Relaxed crystal structures

FeNi3 (Pm-3m), relaxed in PBE:
{"group": "Pm-3m", "cell": {"a": 3.544}, "sites": [["Fe", "1a", 0, 0, 0], ["Ni", "3c", 0, 0.5, 0.5]]}

Fe3Ni (Pm-3m), relaxed in r2SCAN:
{"group": "Pm-3m", "cell": {"a": 3.599}, "sites": [["Ni", "1a", 0, 0, 0], ["Fe", "3c", 0, 0.5, 0.5]]}

Ni3Cu (Pm-3m), relaxed in r2SCAN:
{"group": "Pm-3m", "cell": {"a": 3.497}, "sites": [["Cu", "1a", 0, 0, 0], ["Ni", "3c", 0, 0.5, 0.5]]}

FeCu3 (P4/mmm), relaxed in r2SCAN:
{"group": "P4/mmm", "cell": {"a": 3.546, "c": 3.755}, "sites": [["Fe", "1a", 0, 0, 0], ["Cu", "1c", 0.5, 0.5, 0], ["Cu", "2e", 0, 0.5, 0.5]]}
